Relaxed structures: Pnma Ni3B(011) on Fm-3m Cu(100)

1 cell of Ni3B(011) on 6 of Cu(100), with [100] along [011]; the film is strained by −1.8% and −3.5% in the plane and +3.3% along its normal. The learned potential PET-MAD placed the film on the substrate, for up to three pairs of terminations. DFT then relaxed up to 6 Å on each side of the interface, with the rest of the substrate held and the rest of the film rigid, and the same atoms of each slab alone.

The interface (16 B, 42 Cu and 48 Ni atoms), relaxed in r2SCAN+rVV10:
106
Lattice="5.0479 0 0 0 7.5718 0 0 0 40.32" pbc="T T F"
Cu 0 2.523 7.249
Cu 2.524 2.523 7.249
Cu 0 5.047 7.249
Cu 2.524 5.047 7.249
Cu 0 7.57 7.249
Cu 2.524 7.57 7.249
Cu 1.261 1.261 8.967
Cu 3.785 1.261 8.967
Cu 1.261 3.784 8.967
Cu 3.785 3.784 8.967
Cu 1.261 6.308 8.967
Cu 3.785 6.308 8.967
Cu 0.001 0.001 10.745
Cu 2.525 0.001 10.745
Cu 0.001 2.525 10.745
Cu 2.525 2.525 10.745
Cu 0.001 5.049 10.745
Cu 2.525 5.049 10.745
Cu 1.262 1.262 12.499
Cu 3.786 1.262 12.499
Cu 1.262 3.786 12.499
Cu 3.786 3.786 12.499
Cu 1.262 6.31 12.499
Cu 3.786 6.31 12.499
Cu 0.005 0.017 14.266
Cu 2.515 0.016 14.273
Cu 2.509 2.513 14.291
Cu 5.03 2.508 14.271
Cu 0.005 5.048 14.252
Cu 2.539 5.038 14.273
Cu 1.223 3.797 15.992
Cu 1.288 6.329 16.023
Cu 3.828 6.319 15.981
Cu 3.735 1.25 16.081
Cu 1.194 1.256 16.115
Cu 3.825 3.749 16.064
Cu 2.613 5.124 17.628
Cu 2.338 2.653 17.739
Cu 5.012 7.401 17.78
Cu 2.595 0.04 17.95
Cu 0.15 4.949 17.897
Cu 4.845 2.37 18.041
Ni 3.586 4.133 19.5
Ni 1.042 0.544 19.659
Ni 1.791 5.848 19.717
B 4.193 0.688 19.92
Ni 2.818 1.997 19.872
B 0.414 4.468 20.03
Ni 4.433 6.284 20.044
Ni 0.067 2.51 20.474
Ni 2.753 0.011 21.207
Ni 1.911 3.837 21.177
B 2.976 5.559 21.334
B 1.607 1.679 21.471
Ni 0.065 0.435 21.841
Ni 4.438 4.355 21.809
Ni 1.174 5.924 22.189
Ni 3.389 2.158 22.271
Ni 0.857 2.67 23.065
Ni 3.653 6.426 23.094
Ni 1.908 0.526 23.457
Ni 2.615 4.306 23.469
B 4.124 3.083 23.848
B 0.409 6.844 23.797
Ni 4.455 0.969 24.135
Ni 0.09 4.766 24.122
Ni 2.599 2.328 24.88
Ni 1.935 6.114 24.879
B 2.938 0.245 25.201
B 1.598 4.031 25.2
Ni 0.103 2.783 25.552
Ni 4.434 6.57 25.553
Ni 1.135 0.631 25.937
Ni 3.4 4.417 25.936
Ni 3.659 1.197 26.806
Ni 0.875 4.983 26.804
Ni 1.909 2.832 27.19
Ni 2.626 6.617 27.19
B 0.414 1.584 27.541
B 4.12 5.369 27.541
Ni 4.459 3.288 27.863
Ni 0.075 7.073 27.863
Ni 1.933 0.85 28.603
Ni 2.6 4.636 28.603
B 2.937 2.544 28.922
B 1.598 6.329 28.921
Ni 4.442 1.306 29.277
Ni 0.093 5.091 29.275
Ni 1.144 2.955 29.658
Ni 3.391 6.741 29.656
Ni 3.682 3.48 30.502
Ni 0.853 7.266 30.501
Ni 2.61 1.333 30.887
Ni 1.925 5.118 30.885
B 4.103 0.1 31.326
B 0.431 3.887 31.328
Ni 0.149 1.814 31.549
Ni 4.385 5.601 31.548
Ni 1.973 3.116 32.415
Ni 2.561 6.903 32.415
B 1.614 1.12 32.674
B 2.92 4.906 32.672
Ni 4.337 3.598 32.942
Ni 0.198 7.383 32.943
Ni 3.483 1.385 33.133
Ni 1.051 5.172 33.133

The strained slab of Pnma Ni3B(011) alone (16 B and 48 Ni atoms), relaxed in r2SCAN+rVV10:
64
Lattice="5.0479 0 0 0 7.5718 0 0 0 26.88" pbc="T T F"
Ni 0.951 0.463 6.66
Ni 3.555 4.249 6.659
Ni 2.708 2.049 6.859
Ni 1.799 5.836 6.86
B 4.124 0.733 7.128
B 0.382 4.519 7.128
Ni 0.024 2.521 7.385
Ni 4.482 6.307 7.385
Ni 1.851 3.82 8.249
Ni 2.656 0.034 8.251
B 1.567 1.741 8.463
B 2.939 5.527 8.464
Ni 0.076 0.507 8.918
Ni 4.43 4.293 8.918
Ni 3.371 2.142 9.297
Ni 1.136 5.928 9.297
Ni 0.856 2.663 10.143
Ni 3.651 6.449 10.144
Ni 1.905 0.528 10.531
Ni 2.602 4.313 10.53
B 4.109 3.075 10.892
B 0.398 6.861 10.892
Ni 4.44 0.982 11.203
Ni 0.067 4.767 11.203
Ni 2.586 2.333 11.95
Ni 1.921 6.119 11.948
B 2.924 0.25 12.271
B 1.584 4.036 12.27
Ni 0.089 2.788 12.622
Ni 4.42 6.575 12.623
Ni 1.121 0.636 13.006
Ni 3.386 4.422 13.006
Ni 3.645 1.202 13.876
Ni 0.861 4.988 13.874
Ni 1.895 2.837 14.26
Ni 2.611 6.622 14.259
B 0.4 1.589 14.611
B 4.106 5.374 14.611
Ni 4.445 3.293 14.932
Ni 0.061 7.078 14.932
Ni 1.919 0.855 15.672
Ni 2.586 4.641 15.673
B 2.923 2.549 15.991
B 1.584 6.334 15.991
Ni 4.428 1.311 16.346
Ni 0.079 5.096 16.345
Ni 1.13 2.96 16.728
Ni 3.377 6.746 16.726
Ni 3.668 3.485 17.571
Ni 0.839 7.271 17.57
Ni 2.596 1.338 17.957
Ni 1.911 5.123 17.955
B 4.089 0.106 18.395
B 0.417 3.892 18.398
Ni 0.135 1.819 18.618
Ni 4.371 5.606 18.617
Ni 1.959 3.121 19.485
Ni 2.547 6.908 19.485
B 1.6 1.125 19.744
B 2.906 4.911 19.742
Ni 4.323 3.603 20.012
Ni 0.183 7.388 20.012
Ni 3.47 1.39 20.203
Ni 1.037 5.177 20.202

The interface (16 B, 42 Cu and 48 Ni atoms), relaxed in r2SCAN+rVV10:
106
Lattice="5.0479 0 0 0 7.5718 0 0 0 40.32" pbc="T T F"
Cu 0 2.523 6.779
Cu 2.524 2.523 6.779
Cu 0 5.047 6.779
Cu 2.524 5.047 6.779
Cu 0 7.57 6.779
Cu 2.524 7.57 6.779
Cu 1.261 1.261 8.497
Cu 3.785 1.261 8.497
Cu 1.261 3.784 8.497
Cu 3.785 3.784 8.497
Cu 1.261 6.308 8.497
Cu 3.785 6.308 8.497
Cu 0.001 0.001 10.274
Cu 2.525 0.001 10.274
Cu 0.001 2.525 10.274
Cu 2.525 2.525 10.274
Cu 0.001 5.049 10.274
Cu 2.525 5.049 10.274
Cu 1.262 1.262 12.028
Cu 3.786 1.262 12.028
Cu 1.262 3.786 12.028
Cu 3.786 3.786 12.028
Cu 1.262 6.31 12.028
Cu 3.786 6.31 12.028
Cu 2.535 2.517 13.732
Cu 5.039 2.522 13.757
Cu 2.5 5.073 13.821
Cu 0.02 7.544 13.848
Cu 2.549 7.546 13.82
Cu 5.009 5.071 13.861
Cu 1.361 1.316 15.502
Cu 3.836 1.327 15.531
Cu 1.235 3.698 15.48
Cu 3.666 3.715 15.537
Cu 1.285 6.294 15.687
Cu 3.721 6.343 15.742
Cu 4.987 4.744 17.107
Cu 0.119 0.235 17.16
Cu 2.32 4.725 17.423
Cu 2.611 0.569 17.482
Cu 0.938 2.505 17.802
Ni 3.843 6.266 18.335
Cu 3.515 2.873 18.519
Ni 1.24 6.601 18.905
Ni 4.45 0.781 19.348
Ni 0.258 4.467 19.379
B 1.705 3.199 19.674
Ni 1.947 1.214 19.815
B 2.981 7.095 19.809
Ni 2.695 4.885 19.937
Ni 0.148 2.519 20.75
Ni 4.544 6.291 20.74
B 0.476 0.466 21.032
B 4.202 4.222 21.096
Ni 2.71 2.937 21.366
Ni 1.923 6.756 21.387
Ni 3.693 0.793 21.753
Ni 0.962 4.592 21.804
Ni 1.183 1.383 22.663
Ni 3.455 5.177 22.664
Ni 4.484 3.022 23.045
Ni 0.153 6.809 23.047
B 2.995 1.76 23.371
B 1.652 5.561 23.401
Ni 1.999 3.464 23.707
Ni 2.653 7.26 23.704
Ni 4.515 1.039 24.455
Ni 0.132 4.825 24.456
B 0.471 2.741 24.777
B 4.178 6.528 24.776
Ni 1.966 1.495 25.129
Ni 2.683 5.28 25.128
Ni 3.716 3.128 25.513
Ni 0.933 6.914 25.512
Ni 1.192 3.693 26.382
Ni 3.456 7.48 26.38
Ni 0.158 1.542 26.766
Ni 4.489 5.328 26.766
B 1.653 0.294 27.117
B 2.994 4.081 27.117
Ni 2.656 1.998 27.439
Ni 1.991 5.784 27.438
Ni 4.524 3.348 28.178
Ni 0.131 7.133 28.181
B 4.182 1.261 28.499
B 0.475 5.054 28.516
Ni 2.681 0.012 28.832
Ni 1.965 3.803 28.864
Ni 0.929 1.652 29.24
Ni 3.715 5.438 29.211
Ni 3.457 2.214 30.082
Ni 1.183 6.015 30.12
Ni 4.454 0.05 30.491
Ni 0.139 3.864 30.484
B 3.012 6.35 30.84
B 1.637 2.607 30.87
Ni 2.053 0.525 31.121
Ni 2.728 4.319 31.133
Ni 0.149 1.774 31.926
Ni 4.517 5.741 32.063
B 0.542 7.361 32.064
B 4.222 3.524 32.221
Ni 2.723 2.28 32.509
Ni 1.951 6.118 32.532
Ni 0.993 3.922 32.773
Ni 3.242 4.383 33.604

The strained slab of Pnma Ni3B(011) alone (16 B and 48 Ni atoms), relaxed in r2SCAN+rVV10:
64
Lattice="5.0479 0 0 0 7.5718 0 0 0 28.8" pbc="T T F"
Ni 3.918 6.218 6.73
Ni 1.105 6.694 7.581
Ni 4.427 0.76 7.822
Ni 0.16 4.497 7.81
B 2.936 7.077 8.113
B 1.576 3.248 8.258
Ni 2.657 4.865 8.279
Ni 1.966 1.253 8.411
Ni 0.068 2.505 9.212
Ni 4.44 6.29 9.209
B 0.474 0.421 9.451
B 4.16 4.254 9.505
Ni 2.713 2.972 9.831
Ni 1.968 6.732 9.855
Ni 3.697 0.809 10.25
Ni 0.943 4.586 10.22
Ni 1.186 1.37 11.095
Ni 3.455 5.162 11.139
Ni 4.483 3.012 11.502
Ni 0.156 6.798 11.49
B 2.985 1.762 11.848
B 1.645 5.545 11.84
Ni 1.979 3.459 12.15
Ni 2.642 7.251 12.166
Ni 4.508 1.027 12.908
Ni 0.124 4.813 12.909
B 0.463 2.73 13.23
B 4.17 6.516 13.229
Ni 1.958 1.483 13.582
Ni 2.675 5.268 13.581
Ni 3.708 3.116 13.966
Ni 0.925 6.902 13.965
Ni 1.184 3.682 14.835
Ni 3.448 7.468 14.833
Ni 0.15 1.53 15.219
Ni 4.482 5.316 15.219
B 1.645 0.282 15.57
B 2.986 4.069 15.57
Ni 2.648 1.986 15.892
Ni 1.984 5.772 15.891
Ni 4.516 3.336 16.631
Ni 0.124 7.122 16.634
B 4.174 1.249 16.952
B 0.467 5.042 16.969
Ni 2.674 0 17.285
Ni 1.957 3.791 17.317
Ni 0.922 1.64 17.693
Ni 3.708 5.426 17.664
Ni 3.45 2.202 18.535
Ni 1.176 6.003 18.573
Ni 4.447 0.038 18.944
Ni 0.132 3.852 18.937
B 1.629 2.595 19.324
B 3.004 6.338 19.294
Ni 2.046 0.513 19.574
Ni 2.721 4.307 19.586
Ni 0.141 1.763 20.379
Ni 4.509 5.729 20.516
B 0.534 7.349 20.517
B 4.214 3.512 20.674
Ni 2.716 2.268 20.962
Ni 1.943 6.106 20.985
Ni 0.985 3.91 21.226
Ni 3.234 4.371 22.057

The interface (16 B, 42 Cu and 48 Ni atoms), relaxed in r2SCAN+rVV10:
106
Lattice="5.0479 0 0 0 7.5718 0 0 0 40.32" pbc="T T F"
Cu 0 2.523 6.998
Cu 2.524 2.523 6.998
Cu 0 5.047 6.998
Cu 2.524 5.047 6.998
Cu 0 7.57 6.998
Cu 2.524 7.57 6.998
Cu 1.261 1.261 8.716
Cu 3.785 1.261 8.716
Cu 1.261 3.784 8.716
Cu 3.785 3.784 8.716
Cu 1.261 6.308 8.716
Cu 3.785 6.308 8.716
Cu 0.001 0.001 10.493
Cu 2.525 0.001 10.493
Cu 0.001 2.525 10.493
Cu 2.525 2.525 10.493
Cu 0.001 5.049 10.493
Cu 2.525 5.049 10.493
Cu 1.262 1.262 12.247
Cu 3.786 1.262 12.247
Cu 1.262 3.786 12.247
Cu 3.786 3.786 12.247
Cu 1.262 6.31 12.247
Cu 3.786 6.31 12.247
Cu 0.019 0.02 14.006
Cu 2.535 0.02 14.012
Cu 0.021 2.549 14.042
Cu 2.526 2.539 14.035
Cu 2.492 5.014 14.022
Cu 5.028 5.014 14.02
Cu 1.241 6.302 15.71
Cu 3.768 6.286 15.694
Cu 1.361 1.31 15.828
Cu 3.879 1.304 15.767
Cu 3.676 3.755 15.866
Cu 1.177 3.784 15.959
Cu 2.74 0.046 17.408
Cu 0.132 7.439 17.478
Cu 4.683 5.09 17.576
Cu 0.052 2.311 17.654
Cu 2.207 5.29 17.653
Cu 2.626 2.64 17.947
Ni 0.866 3.977 19.166
Ni 1.514 0.656 19.253
B 2.861 6.705 19.337
Ni 4 0.843 19.456
B 4.248 2.918 19.46
Ni 3.272 4.624 19.681
Ni 1.338 6.011 20.388
Ni 0.58 2.211 20.681
B 0.343 0.161 20.84
B 1.711 3.935 20.917
Ni 3.887 6.512 21.037
Ni 3.147 2.597 21.075
Ni 4.899 4.354 21.522
Ni 2.159 0.492 21.593
Ni 2.419 4.937 22.415
Ni 4.671 1.075 22.488
Ni 1.41 2.773 22.831
Ni 0.64 6.505 22.771
B 2.867 1.489 23.163
B 4.216 5.262 23.164
Ni 3.881 3.19 23.442
Ni 3.22 6.966 23.48
Ni 1.35 0.75 24.22
Ni 0.683 4.548 24.231
B 0.345 2.457 24.539
B 1.685 6.242 24.54
Ni 3.897 1.209 24.891
Ni 3.18 4.996 24.892
Ni 2.147 2.843 25.275
Ni 4.93 6.629 25.275
Ni 4.67 3.409 26.143
Ni 2.406 7.194 26.144
Ni 0.656 1.257 26.529
Ni 1.372 5.042 26.529
B 4.209 0.01 26.88
B 2.867 3.795 26.88
Ni 3.206 1.713 27.201
Ni 3.87 5.499 27.201
Ni 1.346 3.06 27.948
Ni 0.682 6.845 27.946
B 1.685 0.968 28.259
B 0.344 4.754 28.259
Ni 3.889 3.517 28.616
Ni 3.188 7.304 28.617
Ni 4.94 1.373 29
Ni 2.137 5.159 28.999
Ni 2.421 1.914 29.844
Ni 4.655 5.7 29.843
Ni 0.664 3.549 30.238
Ni 1.364 7.335 30.238
B 4.219 2.311 30.64
B 2.857 6.096 30.638
Ni 3.907 0.238 30.892
Ni 3.17 4.025 30.892
Ni 0.724 1.569 31.728
Ni 1.303 5.355 31.729
B 1.638 3.309 32.006
B 0.39 7.096 32.007
Ni 3.112 2.028 32.314
Ni 3.964 5.814 32.313
Ni 4.852 3.615 32.592
Ni 2.225 7.401 32.59
Ni 4.455 0.393 33.382
Ni 2.623 4.178 33.38

The strained slab of Pnma Ni3B(011) alone (16 B and 48 Ni atoms), relaxed in r2SCAN+rVV10:
64
Lattice="5.0479 0 0 0 7.5718 0 0 0 28" pbc="T T F"
Ni 1.411 0.462 6.883
Ni 0.616 4.249 6.883
B 4.258 3.013 7.29
B 2.816 6.798 7.29
Ni 3.889 0.91 7.426
Ni 3.186 4.696 7.427
Ni 0.701 2.234 8.24
Ni 1.325 6.02 8.24
B 0.342 0.197 8.535
B 1.685 3.983 8.535
Ni 3.132 2.678 8.824
Ni 3.942 6.464 8.824
Ni 2.178 0.523 9.264
Ni 4.897 4.309 9.263
Ni 4.674 1.116 10.155
Ni 2.401 4.902 10.155
Ni 1.381 2.752 10.53
Ni 0.646 6.538 10.53
B 2.865 1.489 10.877
B 4.21 5.275 10.877
Ni 3.866 3.194 11.182
Ni 3.209 6.98 11.182
Ni 1.349 0.763 11.949
Ni 0.679 4.55 11.949
B 0.344 2.465 12.26
B 1.684 6.25 12.261
Ni 3.897 1.217 12.612
Ni 3.18 5.004 12.613
Ni 2.146 2.851 12.996
Ni 4.929 6.637 12.997
Ni 4.669 3.417 13.864
Ni 2.405 7.202 13.866
Ni 1.371 5.05 14.25
Ni 0.655 1.265 14.25
B 4.208 0.018 14.601
B 2.866 3.803 14.601
Ni 3.205 1.721 14.922
Ni 3.869 5.507 14.923
Ni 1.345 3.068 15.669
Ni 0.681 6.853 15.667
B 1.684 0.976 15.98
B 0.343 4.762 15.98
Ni 3.889 3.525 16.337
Ni 3.187 7.312 16.339
Ni 4.939 1.381 16.721
Ni 2.136 5.167 16.72
Ni 2.42 1.922 17.566
Ni 4.654 5.707 17.565
Ni 0.663 3.556 17.959
Ni 1.363 7.342 17.96
B 4.218 2.318 18.362
B 2.856 6.104 18.36
Ni 3.906 0.246 18.614
Ni 3.169 4.032 18.614
Ni 0.723 1.576 19.449
Ni 1.302 5.362 19.451
B 1.637 3.317 19.727
B 0.389 7.104 19.728
Ni 3.111 2.036 20.035
Ni 3.963 5.822 20.035
Ni 4.851 3.623 20.313
Ni 2.224 7.409 20.311
Ni 4.454 0.401 21.103
Ni 2.622 4.186 21.102
